Relaxed crystal structures

Cu2InGaSe4 (Pmn21), relaxed in r2SCAN:
{"group": "Pmn2_1", "cell": {"a": 8.035, "b": 6.946, "c": 6.634}, "sites": [["In", "2a", 0, 0.1592, 0], ["Cu", "4b", 0.2491, 0.3289, 0.4953], ["Ga", "2a", 0, 0.8312, 0.5007], ["Se", "2a", 0, 0.1659, 0.6046], ["Se", "2a", 0, 0.8069, 0.1339], ["Se", "4b", 0.2379, 0.6538, 0.6327]]}

RbNaCuP (Pmmn), relaxed in r2SCAN:
{"group": "Pmmn", "origin": 2, "cell": {"a": 5.588, "b": 9.805, "c": 7.219}, "sites": [["Rb", "4e", 0.25, 0.073, 0.1271], ["Na", "4e", 0.25, 0.5946, 0.5857], ["Cu", "4f", 0.5053, 0.25, 0.7719], ["P", "2a", 0.25, 0.25, 0.5385], ["P", "2b", 0.25, 0.75, 0.9805]]}

NaLiCuP (Pmn21), relaxed in r2SCAN:
{"group": "Pmn2_1", "cell": {"a": 8.122, "b": 6.811, "c": 5.617}, "sites": [["Na", "4b", 0.1991, 0.3636, 0.12], ["Li", "4b", 0.188, 0.877, 0.1697], ["Cu", "2a", 0, 0.3536, 0.6147], ["Cu", "2a", 0, 0.863, 0.6137], ["P", "2a", 0, 0.0993, -0.136], ["P", "2a", 0, 0.6128, 0.3724]]}

Na2CuP (Pnma), relaxed in r2SCAN:
{"group": "Pnma", "cell": {"a": 7.065, "b": 8.596, "c": 5.791}, "sites": [["Na", "8d", 0.127, 0.0606, 0.2232], ["Cu", "4c", 0.0966, 0.25, 0.7403], ["P", "4c", 0.3509, 0.25, 0.527]]}

Rb2CuP (Pnma), relaxed in r2SCAN:
{"group": "Pnma", "cell": {"a": 8.12, "b": 10.33, "c": 6.125}, "sites": [["Rb", "8d", 0.1204, 0.0768, 0.2284], ["Cu", "4c", 0.0893, 0.25, 0.7365], ["P", "4c", 0.3431, 0.25, 0.6163]]}

CsRbCuAs (Pmn21), relaxed in r2SCAN:
{"group": "Pmn2_1", "cell": {"a": 10.853, "b": 8.535, "c": 6.246}, "sites": [["Cs", "4b", 0.1741, 0.3636, 0.272], ["Rb", "4b", 0.1707, 0.8683, 0.2337], ["Cu", "2a", 0, 0.3394, 0.7678], ["Cu", "2a", 0, 0.8388, 0.7453], ["As", "2a", 0, 0.0906, 0.6283], ["As", "2a", 0, 0.5933, 0.8889]]}

NaMgCuSi (Pmn21), relaxed in r2SCAN:
{"group": "Pmn2_1", "cell": {"a": 8.046, "b": 6.603, "c": 6.153}, "sites": [["Na", "4b", 0.2194, 0.3459, 0.12], ["Mg", "4b", 0.1989, 0.8636, 0.1197], ["Cu", "2a", 0, 0.3243, 0.5484], ["Cu", "2a", 0, 0.9307, 0.493], ["Si", "2a", 0, 0.079, 0.8285], ["Si", "2a", 0, 0.6128, 0.337]]}

NaCaCuSi (Pmn21), relaxed in r2SCAN:
{"group": "Pmn2_1", "cell": {"a": 8.776, "b": 7.716, "c": 5.685}, "sites": [["Na", "4b", 0.1808, 0.3799, 0.12], ["Ca", "4b", 0.1984, 0.8483, 0.1407], ["Cu", "2a", 0, 0.3517, 0.6373], ["Cu", "2a", 0, 0.8542, 0.6501], ["Si", "2a", 0, 0.1016, 0.8668], ["Si", "2a", 0, 0.6054, 0.4385]]}

LiCaCuSi (Pmmn), relaxed in r2SCAN:
{"group": "Pmmn", "origin": 2, "cell": {"a": 4.107, "b": 8.588, "c": 8.24}, "sites": [["Li", "4e", 0.25, 0.6004, 0.0566], ["Ca", "4e", 0.25, 0.5598, 0.6823], ["Cu", "2a", 0.25, 0.25, 0.5161], ["Cu", "2a", 0.25, 0.25, 0.8214], ["Si", "2a", 0.25, 0.25, 0.1028], ["Si", "2b", 0.25, 0.75, 0.3514]]}

NaCaCuSi (Pmmn), relaxed in r2SCAN:
{"group": "Pmmn", "origin": 2, "cell": {"a": 4.271, "b": 9.016, "c": 8.558}, "sites": [["Na", "4e", 0.25, 0.5885, 0.0604], ["Ca", "4e", 0.25, 0.5656, 0.6701], ["Cu", "2a", 0.25, 0.25, 0.5327], ["Cu", "2a", 0.25, 0.25, 0.8223], ["Si", "2a", 0.25, 0.25, 0.1128], ["Si", "2b", 0.25, 0.75, 0.3637]]}

Li4Cu2AsP (Pmn21), relaxed in r2SCAN:
{"group": "Pmn2_1", "cell": {"a": 7.596, "b": 6.619, "c": 5.471}, "sites": [["Li", "4b", 0.1936, 0.3799, 0.28], ["Li", "4b", 0.1969, 0.889, 0.1752], ["Cu", "2a", 0, 0.3405, 0.7256], ["Cu", "2a", 0, 0.8526, 0.7133], ["P", "2a", 0, 0.098, 0.4516], ["As", "2a", 0, 0.5985, 0.0003]]}

Li4Cu2SbP (Pmn21), relaxed in r2SCAN:
{"group": "Pmn2_1", "cell": {"a": 7.851, "b": 6.949, "c": 5.6}, "sites": [["Li", "4b", 0.1903, 0.3589, 0.285], ["Li", "4b", 0.202, 0.8955, 0.1842], ["Cu", "2a", 0, 0.3264, 0.7152], ["Cu", "2a", 0, 0.8633, 0.7115], ["P", "2a", 0, 0.0928, 0.4511], ["Sb", "2a", 0, 0.5953, 0.004]]}

Cu3VSe4 (Pmn21), relaxed in r2SCAN:
{"group": "Pmn2_1", "cell": {"a": 7.739, "b": 6.675, "c": 6.531}, "sites": [["Cu", "2a", 0, 0.1621, 0], ["Cu", "4b", 0.2478, 0.3309, 0.4958], ["V", "2a", 0, 0.8312, 0.7529], ["Se", "2a", 0, 0.1605, 0.6381], ["Se", "2a", 0, 0.829, 0.1167], ["Se", "4b", 0.2466, 0.668, 0.6339]]}
